Relaxed structures: Pm-3m MgAu(100) on R3m InGaZnO4(11-20)

14 cells of MgAu(100) on 3 of InGaZnO4(11-20), with [011] along [2-201]; the film is strained by +2.0% and −2.5% in the plane and +0.8% along its normal. The learned potential PET-MAD placed the film on the substrate, for up to three pairs of terminations. DFT then relaxed up to 6 Å on each side of the interface, with the rest of the substrate held and the rest of the film rigid, and the same atoms of each slab alone.

The interface (56 Au, 33 Ga, 33 In, 56 Mg, 132 O and 33 Zn atoms), relaxed in r2SCAN+rVV10:
343
Lattice="-3.822 8.5737 0 -13.3769 -8.5737 0 0 0 43.2" pbc="T T F"
O -15.221 -4.394 6.584
O -9.488 -4.394 6.584
O -15.274 -0.741 6.614
O -9.541 -0.741 6.614
O -3.808 -0.741 6.614
O -7.577 4.18 6.584
O -13.064 -6.434 6.694
O -11.594 -2.841 6.727
O -5.861 -2.841 6.727
O -11.153 2.14 6.694
O -5.42 2.14 6.694
O -3.95 5.733 6.727
In -11.442 -5.138 6.842
In -9.531 3.436 6.842
In -3.798 3.436 6.842
Ga -15.481 -2.555 6.856
Ga -9.748 -2.555 6.856
Ga -4.015 -2.555 6.856
Zn -13.01 -8.293 6.953
Zn -11.1 0.28 6.953
Zn -5.367 0.28 6.953
O -12.35 -0.506 8.223
O -6.617 -0.506 8.223
O -0.884 -0.506 8.223
Zn -14.282 -0.008 8.236
Zn -8.549 -0.008 8.236
Zn -2.816 -0.008 8.236
O -10.463 -6.574 8.254
In -14.308 -5.524 8.255
Ga -12.453 -2.486 8.336
Ga -6.72 -2.486 8.336
O -8.553 2 8.254
O -2.82 2 8.254
In -12.398 3.05 8.255
In -6.665 3.05 8.255
Ga -4.809 6.088 8.336
O -14.339 -2.477 8.399
O -8.607 -2.477 8.399
O -6.696 6.097 8.399
O -12.497 -4.435 8.568
O -10.586 4.138 8.568
O -4.853 4.138 8.568
O -15.241 -0.502 9.948
O -9.508 -0.502 9.948
O -3.775 -0.502 9.948
O -13.399 -6.634 9.985
In -11.465 -5.611 10.011
O -9.589 -4.479 9.978
Ga -15.294 -2.521 10.016
Ga -9.561 -2.521 10.016
O -11.461 -2.397 9.993
O -5.728 -2.397 9.993
Zn -17.178 -0.022 10.005
Zn -11.445 -0.022 10.005
Zn -5.712 -0.022 10.005
O -11.488 1.939 9.985
O -5.755 1.939 9.985
In -9.554 2.963 10.011
In -3.821 2.963 10.011
O -7.678 4.095 9.978
O -1.945 4.095 9.978
Ga -7.65 6.053 10.016
O -3.817 6.177 9.993
O -10.51 -6.6 11.641
In -14.332 -5.541 11.641
O -12.421 -4.467 11.641
O -14.332 -2.5 11.641
Ga -12.421 -2.518 11.641
O -8.599 -2.5 11.641
Ga -6.688 -2.518 11.641
O -12.421 -0.55 11.641
O -0.956 -0.55 11.641
O -6.688 -0.55 11.641
Zn -14.332 0.006 11.641
Zn -8.599 0.006 11.641
Zn -2.866 0.006 11.641
O -8.599 1.974 11.641
O -2.866 1.974 11.641
In -12.421 3.033 11.641
In -6.688 3.033 11.641
O -10.51 4.107 11.641
O -4.777 4.107 11.641
O -6.688 6.074 11.641
Ga -4.777 6.055 11.641
Zn -13.377 -8.567 13.296
O -13.377 -6.6 13.296
In -11.466 -5.541 13.296
O -9.555 -4.467 13.296
Ga -15.288 -2.518 13.296
O -11.466 -2.5 13.296
Ga -9.555 -2.518 13.296
O -5.733 -2.5 13.296
O -15.288 -0.55 13.296
O -9.555 -0.55 13.296
O -3.822 -0.55 13.296
Zn -11.466 0.006 13.296
Zn -5.733 0.006 13.296
O -11.466 1.974 13.296
O -5.733 1.974 13.296
In -9.555 3.033 13.296
In -3.822 3.033 13.296
O -7.644 4.107 13.296
O -1.911 4.107 13.296
Ga -7.644 6.055 13.296
O -3.822 6.074 13.296
O -10.51 -6.6 14.951
In -14.332 -5.541 14.951
O -12.421 -4.467 14.951
O -14.332 -2.5 14.951
Ga -12.421 -2.518 14.951
O -8.599 -2.5 14.951
Ga -6.688 -2.518 14.951
O -12.421 -0.55 14.951
O -0.956 -0.55 14.951
O -6.688 -0.55 14.951
Zn -14.332 0.006 14.951
Zn -8.599 0.006 14.951
Zn -2.866 0.006 14.951
O -8.599 1.974 14.951
O -2.866 1.974 14.951
In -12.421 3.033 14.951
In -6.688 3.033 14.951
O -10.51 4.107 14.951
O -4.777 4.107 14.951
O -6.688 6.074 14.951
Ga -4.777 6.055 14.951
Zn -13.377 -8.567 16.606
O -13.377 -6.6 16.606
In -11.466 -5.541 16.606
O -9.555 -4.467 16.606
Ga -15.288 -2.518 16.606
O -11.466 -2.5 16.606
Ga -9.555 -2.518 16.606
O -5.733 -2.5 16.606
O -15.288 -0.55 16.606
O -9.555 -0.55 16.606
O -3.822 -0.55 16.606
Zn -11.466 0.006 16.606
Zn -5.733 0.006 16.606
O -11.466 1.974 16.606
O -5.733 1.974 16.606
In -9.555 3.033 16.606
In -3.822 3.033 16.606
O -7.644 4.107 16.606
O -1.911 4.107 16.606
Ga -7.644 6.055 16.606
O -3.822 6.074 16.606
O -10.51 -6.6 18.261
In -14.332 -5.541 18.261
O -12.421 -4.467 18.261
O -14.332 -2.5 18.261
Ga -12.421 -2.518 18.261
O -8.599 -2.5 18.261
Ga -6.688 -2.518 18.261
O -12.421 -0.55 18.261
O -0.956 -0.55 18.261
O -6.688 -0.55 18.261
Zn -14.332 0.006 18.261
Zn -8.599 0.006 18.261
Zn -2.866 0.006 18.261
O -8.599 1.974 18.261
O -2.866 1.974 18.261
In -12.421 3.033 18.261
In -6.688 3.033 18.261
O -10.51 4.107 18.261
O -4.777 4.107 18.261
O -6.688 6.074 18.261
Ga -4.777 6.055 18.261
Zn -13.374 -8.495 19.832
Zn -11.385 0.001 19.819
In -11.462 -5.499 19.93
Ga -15.27 -2.526 19.882
O -11.426 -2.537 19.915
Ga -9.508 -2.533 19.946
O -15.315 -0.534 19.916
O -3.831 -0.538 19.949
O -11.475 1.949 19.913
O -5.685 1.964 19.891
In -9.579 3.034 19.868
In -3.773 3.057 19.898
O -7.682 4.124 19.85
O -3.787 6.036 19.878
Ga -7.691 6.084 19.856
O -13.37 -6.548 19.981
O -9.521 -4.479 19.966
O -5.773 -2.474 19.963
O -9.493 -0.553 19.98
Zn -5.757 -0.02 19.961
O -1.863 4.1 19.969
O -1.074 -0.594 21.375
O -8.496 1.968 21.378
In -6.638 3.109 21.415
O -6.7 5.906 21.45
O -14.247 -2.429 21.475
O -12.364 -0.526 21.468
Zn -14.238 0.027 21.476
Ga -4.781 6.027 21.506
O -10.543 -6.605 21.593
Ga -12.318 -2.51 21.616
O -8.538 -2.417 21.608
Zn -8.459 -0.005 21.609
Zn -2.906 0.082 21.608
O -2.867 2.021 21.593
In -12.401 2.953 21.598
O -10.526 4.027 21.561
O -4.683 4.119 21.578
In -14.331 -5.518 21.701
O -12.4 -4.45 21.678
Ga -6.614 -2.587 21.709
O -6.55 -0.565 21.78
Zn -17.037 -0.136 22.795
Zn -11.177 -0.062 22.889
Ga -15.281 -2.418 23.046
In -9.402 2.838 23.108
Ga -7.573 6.157 23.052
O -3.83 6.341 23.144
O -13.592 -6.902 23.242
O -11.2 -2.17 23.181
O -15.105 -0.541 23.243
O -6.015 2.304 23.198
In -11.532 -5.633 23.29
O -9.44 -4.639 23.282
Ga -9.303 -2.751 23.343
O -5.525 -2.843 23.269
O -3.808 -0.571 23.335
In -3.828 3.007 23.278
O -15.136 -4.223 23.38
Zn -5.76 0.34 23.399
O -11.481 1.83 23.374
O -9.312 0.256 23.511
O -6.473 5.218 24.154
Mg -8.002 -0.558 24.741
Mg -12.75 2.631 24.729
Mg -6.518 3.346 24.863
Mg -4.942 6.196 24.907
Mg -14.579 -0.305 25.124
Mg -9.429 4.777 25.144
Mg -13.892 -7.339 25.154
Mg -11.465 -1.859 25.216
Mg -10.275 1.188 25.18
Mg -4.223 -0.858 25.337
Mg -2.073 4.527 25.341
Mg -12.452 -4.709 25.761
Mg -8.524 -3.094 25.804
Mg -3.656 1.954 25.899
Au -6.132 0.852 26.081
Au -13.711 -2.413 26.603
Au -12.471 0.478 26.585
Au -16.556 -1.37 26.754
Au -2.12 -0.211 26.784
Au -8.392 2.425 26.786
Au -11.182 3.358 26.826
Au -11.687 -7.037 26.905
Au -4.321 4.367 26.899
Au -6.388 -1.938 26.97
Au -7.355 5.488 26.987
Au -9.492 -0.775 27.053
Au -14.603 -5.755 27.174
Au -10.597 -3.627 27.26
Mg -9.566 -5.958 28.379
Mg -6.259 3.144 28.358
Mg -15.555 -3.462 28.518
Mg -4.347 -0.884 28.49
Mg -14.476 -0.455 28.516
Mg -7.374 0.234 28.511
Mg -10.384 1.382 28.546
Mg -13.618 -7.867 28.629
Mg -11.649 -1.544 28.561
Mg -9.293 4.454 28.554
Mg -5.213 6.343 28.566
Mg -12.577 -4.744 28.699
Mg -8.387 -2.887 28.707
Mg -3.309 2.029 28.731
Au -9.455 -0.724 30.146
Au -11.355 3.484 30.14
Au -11.546 -6.894 30.186
Au -14.614 -5.628 30.213
Au -10.528 -3.754 30.202
Au -13.545 -2.565 30.217
Au -6.338 -1.911 30.157
Au -16.5 -1.381 30.19
Au -2.337 -0.154 30.2
Au -12.483 0.56 30.175
Au -5.384 1.141 30.216
Au -8.288 2.343 30.174
Au -4.291 4.2 30.154
Au -7.25 5.391 30.16
Mg -13.661 -7.771 31.814
Mg -9.566 -5.934 31.814
Mg -12.569 -4.709 31.814
Mg -15.572 -3.484 31.814
Mg -8.474 -2.872 31.814
Mg -11.477 -1.647 31.814
Mg -4.379 -1.035 31.814
Mg -14.48 -0.422 31.814
Mg -7.382 0.19 31.814
Mg -10.385 1.415 31.814
Mg -3.287 2.027 31.814
Mg -6.29 3.252 31.814
Mg -9.293 4.477 31.814
Mg -5.198 6.314 31.814
Au -11.614 -6.851 33.432
Au -14.617 -5.626 33.432
Au -10.522 -3.789 33.432
Au -13.525 -2.564 33.432
Au -6.427 -1.952 33.432
Au -16.528 -1.339 33.432
Au -9.43 -0.727 33.432
Au -2.332 -0.115 33.432
Au -12.433 0.498 33.432
Au -5.335 1.11 33.432
Au -8.338 2.335 33.432
Au -11.341 3.56 33.432
Au -4.243 4.172 33.432
Au -7.246 5.397 33.432
Mg -13.663 -7.773 35.146
Mg -9.568 -5.936 35.146
Mg -12.571 -4.711 35.146
Mg -15.574 -3.486 35.146
Mg -8.476 -2.873 35.146
Mg -11.479 -1.649 35.146
Mg -4.381 -1.036 35.146
Mg -14.482 -0.424 35.146
Mg -7.384 0.189 35.146
Mg -10.387 1.413 35.146
Mg -3.289 2.026 35.146
Mg -6.292 3.251 35.146
Mg -9.295 4.475 35.146
Mg -5.2 6.313 35.146
Au -11.615 -6.856 36.622
Au -14.618 -5.631 36.622
Au -10.523 -3.794 36.622
Au -13.526 -2.569 36.622
Au -6.428 -1.956 36.622
Au -16.529 -1.344 36.622
Au -9.431 -0.732 36.622
Au -2.333 -0.119 36.622
Au -12.434 0.493 36.622
Au -5.336 1.106 36.622
Au -8.339 2.33 36.622
Au -11.342 3.555 36.622
Au -4.244 4.168 36.622
Au -7.247 5.392 36.622

The strained slab of Pm-3m MgAu(100) alone (56 Au and 56 Mg atoms), relaxed in r2SCAN+rVV10:
112
Lattice="-3.822 8.5737 0 -13.3769 -8.5737 0 0 0 25.6" pbc="T T F"
Mg -13.645 -7.767 7.171
Mg -9.55 -5.93 7.171
Mg -12.553 -4.705 7.171
Mg -15.556 -3.48 7.171
Mg -8.458 -2.868 7.171
Mg -11.461 -1.643 7.171
Mg -4.363 -1.031 7.171
Mg -14.464 -0.418 7.171
Mg -7.366 0.194 7.171
Mg -10.369 1.419 7.171
Mg -3.271 2.031 7.171
Mg -6.274 3.256 7.171
Mg -9.277 4.481 7.171
Mg -5.182 6.318 7.171
Au -11.596 -6.849 8.661
Au -14.599 -5.625 8.661
Au -10.504 -3.787 8.661
Au -13.507 -2.563 8.661
Au -6.409 -1.95 8.661
Au -16.51 -1.338 8.661
Au -9.412 -0.725 8.661
Au -2.314 -0.113 8.661
Au -12.415 0.5 8.661
Au -5.317 1.112 8.661
Au -8.32 2.337 8.661
Au -11.323 3.562 8.661
Au -4.225 4.174 8.661
Au -7.228 5.399 8.661
Mg -13.644 -7.767 10.363
Mg -9.549 -5.93 10.363
Mg -12.552 -4.705 10.363
Mg -15.555 -3.481 10.363
Mg -8.457 -2.868 10.363
Mg -11.46 -1.643 10.363
Mg -4.362 -1.031 10.363
Mg -14.463 -0.419 10.363
Mg -7.365 0.194 10.363
Mg -10.368 1.419 10.363
Mg -3.27 2.031 10.363
Mg -6.273 3.256 10.363
Mg -9.276 4.481 10.363
Mg -5.181 6.318 10.363
Au -11.596 -6.851 11.976
Au -14.599 -5.626 11.976
Au -10.504 -3.789 11.976
Au -13.507 -2.564 11.976
Au -6.409 -1.951 11.976
Au -16.51 -1.339 11.976
Au -9.412 -0.727 11.976
Au -2.314 -0.114 11.976
Au -12.415 0.498 11.976
Au -5.317 1.111 11.976
Au -8.32 2.336 11.976
Au -11.323 3.56 11.976
Au -4.225 4.173 11.976
Au -7.228 5.398 11.976
Mg -13.643 -7.77 13.62
Mg -9.548 -5.932 13.62
Mg -12.551 -4.707 13.62
Mg -15.554 -3.483 13.62
Mg -8.456 -2.87 13.62
Mg -11.459 -1.645 13.62
Mg -4.361 -1.033 13.62
Mg -14.462 -0.421 13.62
Mg -7.364 0.192 13.62
Mg -10.367 1.417 13.62
Mg -3.269 2.029 13.62
Mg -6.272 3.254 13.62
Mg -9.275 4.479 13.62
Mg -5.18 6.316 13.62
Au -11.596 -6.849 15.239
Au -14.599 -5.625 15.239
Au -10.504 -3.788 15.239
Au -13.507 -2.563 15.239
Au -6.409 -1.95 15.239
Au -16.51 -1.338 15.239
Au -9.412 -0.725 15.239
Au -2.314 -0.113 15.239
Au -12.415 0.499 15.239
Au -5.317 1.112 15.239
Au -8.32 2.337 15.239
Au -11.323 3.561 15.239
Au -4.225 4.174 15.239
Au -7.228 5.399 15.239
Mg -13.644 -7.771 16.953
Mg -9.55 -5.934 16.953
Mg -12.552 -4.709 16.953
Mg -15.555 -3.484 16.953
Mg -8.457 -2.872 16.953
Mg -11.46 -1.647 16.953
Mg -4.362 -1.035 16.953
Mg -14.463 -0.422 16.953
Mg -7.365 0.19 16.953
Mg -10.368 1.415 16.953
Mg -3.27 2.027 16.953
Mg -6.274 3.252 16.953
Mg -9.277 4.477 16.953
Mg -5.181 6.314 16.953
Au -11.597 -6.854 18.429
Au -14.6 -5.629 18.429
Au -10.505 -3.792 18.429
Au -13.508 -2.567 18.429
Au -6.41 -1.955 18.429
Au -16.511 -1.343 18.429
Au -9.413 -0.73 18.429
Au -2.315 -0.118 18.429
Au -12.416 0.495 18.429
Au -5.318 1.107 18.429
Au -8.321 2.332 18.429
Au -11.324 3.557 18.429
Au -4.226 4.169 18.429
Au -7.229 5.394 18.429

The interface (56 Au, 33 Ga, 33 In, 56 Mg, 132 O and 33 Zn atoms), relaxed in r2SCAN+rVV10:
343
Lattice="-3.822 8.5737 0 -13.3769 -8.5737 0 0 0 43.2" pbc="T T F"
O -15.221 -4.394 6.555
O -9.488 -4.394 6.555
O -15.274 -0.741 6.585
O -9.541 -0.741 6.585
O -3.808 -0.741 6.585
O -7.577 4.18 6.555
O -13.064 -6.434 6.665
O -11.594 -2.841 6.698
O -5.861 -2.841 6.698
O -11.153 2.14 6.665
O -5.42 2.14 6.665
O -3.95 5.733 6.698
In -11.442 -5.138 6.813
Ga -15.481 -2.555 6.826
Ga -9.748 -2.555 6.826
Ga -4.015 -2.555 6.826
In -9.531 3.436 6.813
In -3.798 3.436 6.813
Zn -13.01 -8.293 6.924
Zn -11.1 0.28 6.924
Zn -5.367 0.28 6.924
O -10.463 -6.574 8.225
In -14.308 -5.524 8.226
O -12.35 -0.506 8.193
O -6.617 -0.506 8.193
O -0.884 -0.506 8.193
Zn -14.282 -0.008 8.207
Zn -8.549 -0.008 8.207
Zn -2.816 -0.008 8.207
O -8.553 2 8.225
O -2.82 2 8.225
In -12.398 3.05 8.226
In -6.665 3.05 8.226
Ga -12.453 -2.486 8.307
Ga -6.72 -2.486 8.307
Ga -4.809 6.088 8.307
O -14.339 -2.477 8.37
O -8.607 -2.477 8.37
O -6.696 6.097 8.37
O -12.497 -4.435 8.539
O -10.586 4.138 8.539
O -4.853 4.138 8.539
O -9.589 -4.479 9.949
O -15.241 -0.502 9.919
O -9.508 -0.502 9.919
O -3.775 -0.502 9.919
O -7.678 4.095 9.949
O -1.945 4.095 9.949
O -13.399 -6.634 9.955
In -11.465 -5.611 9.982
Ga -15.294 -2.521 9.987
Ga -9.561 -2.521 9.987
O -11.461 -2.397 9.964
O -5.728 -2.397 9.964
Zn -17.178 -0.022 9.976
Zn -11.445 -0.022 9.976
Zn -5.712 -0.022 9.976
O -11.488 1.939 9.955
O -5.755 1.939 9.955
In -9.554 2.963 9.982
In -3.821 2.963 9.982
Ga -7.65 6.053 9.987
O -3.817 6.177 9.964
O -10.51 -6.6 11.612
In -14.332 -5.541 11.612
O -12.421 -4.467 11.612
O -14.332 -2.5 11.612
Ga -12.421 -2.518 11.612
O -8.599 -2.5 11.612
Ga -6.688 -2.518 11.612
O -12.421 -0.55 11.612
O -0.956 -0.55 11.612
O -6.688 -0.55 11.612
Zn -14.332 0.006 11.612
Zn -8.599 0.006 11.612
Zn -2.866 0.006 11.612
O -8.599 1.974 11.612
O -2.866 1.974 11.612
In -12.421 3.033 11.612
In -6.688 3.033 11.612
O -10.51 4.107 11.612
O -4.777 4.107 11.612
O -6.688 6.074 11.612
Ga -4.777 6.055 11.612
Zn -13.377 -8.567 13.267
O -13.377 -6.6 13.267
In -11.466 -5.541 13.267
O -9.555 -4.467 13.267
Ga -15.288 -2.518 13.267
O -11.466 -2.5 13.267
Ga -9.555 -2.518 13.267
O -5.733 -2.5 13.267
O -15.288 -0.55 13.267
O -9.555 -0.55 13.267
O -3.822 -0.55 13.267
Zn -11.466 0.006 13.267
Zn -5.733 0.006 13.267
O -11.466 1.974 13.267
O -5.733 1.974 13.267
In -9.555 3.033 13.267
In -3.822 3.033 13.267
O -7.644 4.107 13.267
O -1.911 4.107 13.267
Ga -7.644 6.055 13.267
O -3.822 6.074 13.267
O -10.51 -6.6 14.922
In -14.332 -5.541 14.922
O -12.421 -4.467 14.922
O -14.332 -2.5 14.922
Ga -12.421 -2.518 14.922
O -8.599 -2.5 14.922
Ga -6.688 -2.518 14.922
O -12.421 -0.55 14.922
O -0.956 -0.55 14.922
O -6.688 -0.55 14.922
Zn -14.332 0.006 14.922
Zn -8.599 0.006 14.922
Zn -2.866 0.006 14.922
O -8.599 1.974 14.922
O -2.866 1.974 14.922
In -12.421 3.033 14.922
In -6.688 3.033 14.922
O -10.51 4.107 14.922
O -4.777 4.107 14.922
O -6.688 6.074 14.922
Ga -4.777 6.055 14.922
Zn -13.377 -8.567 16.577
O -13.377 -6.6 16.577
In -11.466 -5.541 16.577
O -9.555 -4.467 16.577
Ga -15.288 -2.518 16.577
O -11.466 -2.5 16.577
Ga -9.555 -2.518 16.577
O -5.733 -2.5 16.577
O -15.288 -0.55 16.577
O -9.555 -0.55 16.577
O -3.822 -0.55 16.577
Zn -11.466 0.006 16.577
Zn -5.733 0.006 16.577
O -11.466 1.974 16.577
O -5.733 1.974 16.577
In -9.555 3.033 16.577
In -3.822 3.033 16.577
O -7.644 4.107 16.577
O -1.911 4.107 16.577
Ga -7.644 6.055 16.577
O -3.822 6.074 16.577
O -10.51 -6.6 18.232
In -14.332 -5.541 18.232
O -12.421 -4.467 18.232
O -14.332 -2.5 18.232
Ga -12.421 -2.518 18.232
O -8.599 -2.5 18.232
Ga -6.688 -2.518 18.232
O -12.421 -0.55 18.232
O -0.956 -0.55 18.232
O -6.688 -0.55 18.232
Zn -14.332 0.006 18.232
Zn -8.599 0.006 18.232
Zn -2.866 0.006 18.232
O -8.599 1.974 18.232
O -2.866 1.974 18.232
In -12.421 3.033 18.232
In -6.688 3.033 18.232
O -10.51 4.107 18.232
O -4.777 4.107 18.232
O -6.688 6.074 18.232
Ga -4.777 6.055 18.232
Zn -13.358 -8.513 19.831
Ga -15.306 -2.532 19.837
Zn -5.709 0.05 19.835
Zn -11.432 0.064 19.814
O -13.349 -6.561 19.883
In -11.447 -5.514 19.896
O -9.539 -4.491 19.907
O -11.453 -2.547 19.868
Ga -9.551 -2.537 19.862
O -5.734 -2.533 19.878
O -15.301 -0.543 19.886
O -9.551 -0.543 19.899
O -3.824 -0.54 19.891
O -11.45 2.012 19.902
O -5.714 2.008 19.895
In -9.549 3.054 19.898
In -3.809 3.053 19.892
O -7.642 4.087 19.892
O -1.9 4.08 19.906
Ga -7.656 6.05 19.862
O -3.819 6.03 19.864
O -14.314 -2.497 21.428
O -12.434 -0.522 21.403
O -0.97 -0.523 21.422
Ga -12.43 -2.511 21.506
O -8.569 -2.499 21.47
Ga -6.674 -2.506 21.549
O -6.658 -0.524 21.475
Zn -14.305 0.016 21.522
Zn -8.534 0.028 21.524
Zn -2.843 0.019 21.549
O -6.675 6.041 21.466
Ga -4.792 6.073 21.512
O -10.493 -6.605 21.575
In -14.301 -5.578 21.597
O -12.403 -4.462 21.613
O -8.584 1.989 21.592
O -2.855 1.994 21.594
In -12.401 3.017 21.627
In -6.666 3.052 21.585
O -10.501 4.106 21.596
O -4.736 4.116 21.595
Zn -11.264 -0.117 22.914
Ga -15.385 -2.563 22.978
Ga -9.626 -2.537 23.048
Zn -17.095 -0.139 23.034
Zn -5.507 -0.014 22.972
O -13.287 -6.775 23.075
O -9.628 -4.404 23.148
O -5.703 -2.369 23.139
O -11.494 -2.233 23.111
O -11.312 1.805 23.106
O -5.686 1.895 23.119
Ga -7.652 6.058 23.109
O -3.841 6.285 23.105
In -11.479 -5.585 23.204
O -15.208 -4.388 23.226
O -9.349 -0.65 23.237
O -3.662 -0.617 23.237
In -3.809 3.046 23.199
In -9.526 3.058 23.208
O -7.622 4.152 23.2
O -15.111 -0.708 23.25
Au -13.675 -4.953 25.241
Au -1.431 0.572 25.215
Au -7.125 2.623 25.181
Au -12.577 -2.091 25.278
Au -8.344 -0.227 25.271
Au -6.119 5.688 25.272
Au -5.696 -1.527 25.391
Au -11.612 1.119 25.386
Au -15.352 -0.658 25.483
Au -10.473 4.159 25.508
Au -10.539 -6.409 25.589
Au -9.329 -3.263 25.563
Au -4.178 1.696 25.564
Au -3.418 4.585 25.559
Mg -3.367 -0.679 26.618
Mg -9.306 1.946 26.674
Mg -4.212 6.966 26.709
Mg -12.779 -7.166 26.813
Mg -11.616 -4.187 26.791
Mg -10.486 -1.083 26.78
Mg -8.207 4.894 26.761
Mg -14.565 -2.936 26.879
Mg -6.383 0.66 26.896
Mg -13.343 0.001 27.039
Mg -2.196 2.604 26.999
Mg -5.377 3.659 27.047
Mg -8.545 -5.434 27.105
Mg -7.514 -2.238 27.126
Au -15.595 -0.741 28.448
Au -5.266 -1.529 28.509
Au -4.261 1.466 28.528
Au -3.287 4.79 28.535
Au -6.211 5.959 28.547
Au -10.665 -6.346 28.596
Au -13.557 -5.086 28.604
Au -9.608 -3.275 28.598
Au -12.447 -2.131 28.62
Au -8.512 -0.098 28.584
Au -1.368 0.35 28.567
Au -11.298 1.025 28.56
Au -7.435 2.842 28.597
Au -10.258 4.084 28.588
Mg -6.358 0.681 30.148
Mg -12.685 -7.271 30.191
Mg -8.556 -5.417 30.195
Mg -11.558 -4.223 30.25
Mg -14.588 -2.935 30.156
Mg -7.459 -2.338 30.174
Mg -10.466 -1.127 30.212
Mg -3.364 -0.536 30.228
Mg -13.469 0.087 30.159
Mg -2.298 2.565 30.171
Mg -5.275 3.737 30.167
Mg -8.247 4.997 30.208
Mg -4.177 6.841 30.19
Mg -9.389 1.956 30.257
Au -10.605 -6.338 31.832
Au -13.608 -5.113 31.832
Au -9.513 -3.276 31.832
Au -12.516 -2.051 31.832
Au -5.418 -1.438 31.832
Au -15.519 -0.826 31.832
Au -8.421 -0.214 31.832
Au -1.323 0.399 31.832
Au -11.424 1.011 31.832
Au -4.326 1.624 31.832
Au -7.329 2.849 31.832
Au -10.332 4.073 31.832
Au -3.234 4.686 31.832
Au -6.237 5.911 31.832
Mg -12.653 -7.255 33.446
Mg -8.558 -5.418 33.446
Mg -11.561 -4.193 33.446
Mg -14.564 -2.968 33.446
Mg -7.466 -2.356 33.446
Mg -10.469 -1.131 33.446
Mg -3.371 -0.518 33.446
Mg -13.472 0.094 33.446
Mg -6.374 0.707 33.446
Mg -9.377 1.931 33.446
Mg -2.279 2.544 33.446
Mg -5.282 3.769 33.446
Mg -8.285 4.993 33.446
Mg -4.19 6.83 33.446
Au -10.605 -6.338 35.146
Au -13.608 -5.113 35.146
Au -9.514 -3.276 35.146
Au -12.516 -2.051 35.146
Au -5.418 -1.438 35.146
Au -15.519 -0.826 35.146
Au -8.421 -0.214 35.146
Au -1.323 0.399 35.146
Au -11.425 1.011 35.146
Au -4.327 1.624 35.146
Au -7.33 2.849 35.146
Au -10.332 4.073 35.146
Au -3.234 4.686 35.146
Au -6.237 5.91 35.146
Mg -12.655 -7.255 36.637
Mg -8.56 -5.418 36.637
Mg -11.563 -4.193 36.637
Mg -14.566 -2.968 36.637
Mg -7.468 -2.356 36.637
Mg -10.471 -1.131 36.637
Mg -3.373 -0.519 36.637
Mg -13.474 0.094 36.637
Mg -6.376 0.706 36.637
Mg -9.379 1.931 36.637
Mg -2.281 2.543 36.637
Mg -5.284 3.768 36.637
Mg -8.287 4.993 36.637
Mg -4.192 6.83 36.637

The strained slab of Pm-3m MgAu(100) alone (56 Au and 56 Mg atoms), relaxed in r2SCAN+rVV10:
112
Lattice="-3.822 8.5737 0 -13.3769 -8.5737 0 0 0 25.6" pbc="T T F"
Au -10.651 -6.249 7.182
Au -13.489 -5.042 7.173
Au -9.531 -3.391 7.191
Au -12.434 -2.153 7.177
Au -5.478 -1.359 7.18
Au -15.646 -0.852 7.176
Au -8.399 -0.119 7.191
Au -1.294 0.287 7.178
Au -11.336 0.979 7.171
Au -4.441 1.529 7.174
Au -7.283 2.712 7.177
Au -10.43 4.087 7.172
Au -3.286 4.851 7.171
Au -6.118 5.972 7.173
Mg -13.484 0.073 8.522
Mg -2.288 2.559 8.46
Mg -8.265 4.987 8.504
Mg -14.556 -2.955 8.642
Mg -7.498 -2.346 8.639
Mg -10.432 -1.156 8.643
Mg -5.276 3.758 8.623
Mg -12.665 -7.246 8.651
Mg -8.558 -5.484 8.692
Mg -3.378 -0.532 8.663
Mg -9.381 1.976 8.689
Mg -11.541 -4.195 8.785
Mg -6.389 0.684 8.79
Mg -4.195 6.843 8.815
Au -10.59 -6.396 10.403
Au -13.667 -5.129 10.376
Au -9.485 -3.285 10.422
Au -12.536 -2.006 10.382
Au -5.399 -1.507 10.381
Au -15.471 -0.806 10.398
Au -8.453 -0.213 10.422
Au -1.353 0.472 10.382
Au -11.433 0.964 10.377
Au -4.276 1.649 10.374
Au -7.337 2.896 10.395
Au -10.318 4.112 10.373
Au -3.214 4.626 10.374
Au -6.286 5.873 10.392
Mg -12.66 -7.26 11.995
Mg -8.544 -5.43 11.988
Mg -11.576 -4.205 11.981
Mg -14.567 -2.971 11.989
Mg -7.459 -2.347 12.008
Mg -10.477 -1.151 12.008
Mg -3.372 -0.525 11.985
Mg -13.462 0.091 12.023
Mg -6.358 0.705 11.979
Mg -9.387 1.933 11.986
Mg -2.282 2.544 12.029
Mg -5.275 3.765 11.995
Mg -8.293 4.982 12.023
Mg -4.194 6.829 11.973
Au -10.606 -6.341 13.634
Au -13.609 -5.117 13.634
Au -9.514 -3.279 13.634
Au -12.517 -2.055 13.634
Au -5.419 -1.442 13.634
Au -15.52 -0.83 13.634
Au -8.422 -0.217 13.634
Au -1.324 0.395 13.634
Au -11.425 1.007 13.634
Au -4.327 1.62 13.634
Au -7.33 2.845 13.634
Au -10.333 4.069 13.634
Au -3.235 4.682 13.634
Au -6.238 5.907 13.634
Mg -12.654 -7.259 15.248
Mg -8.559 -5.421 15.248
Mg -11.562 -4.197 15.248
Mg -14.565 -2.972 15.248
Mg -7.467 -2.359 15.248
Mg -10.47 -1.135 15.248
Mg -3.372 -0.522 15.248
Mg -13.473 0.09 15.248
Mg -6.375 0.703 15.248
Mg -9.378 1.927 15.248
Mg -2.28 2.54 15.248
Mg -5.283 3.765 15.248
Mg -8.286 4.989 15.248
Mg -4.191 6.827 15.248
Au -10.606 -6.341 16.948
Au -13.609 -5.117 16.948
Au -9.514 -3.279 16.948
Au -12.517 -2.055 16.948
Au -5.419 -1.442 16.948
Au -15.52 -0.83 16.948
Au -8.422 -0.217 16.948
Au -1.324 0.395 16.948
Au -11.425 1.007 16.948
Au -4.327 1.62 16.948
Au -7.33 2.845 16.948
Au -10.333 4.069 16.948
Au -3.235 4.682 16.948
Au -6.238 5.907 16.948
Mg -12.655 -7.259 18.439
Mg -8.56 -5.422 18.439
Mg -11.563 -4.197 18.439
Mg -14.566 -2.972 18.439
Mg -7.468 -2.36 18.439
Mg -10.471 -1.135 18.439
Mg -3.373 -0.523 18.439
Mg -13.474 0.09 18.439
Mg -6.376 0.702 18.439
Mg -9.379 1.927 18.439
Mg -2.281 2.539 18.439
Mg -5.284 3.764 18.439
Mg -8.287 4.989 18.439
Mg -4.192 6.826 18.439
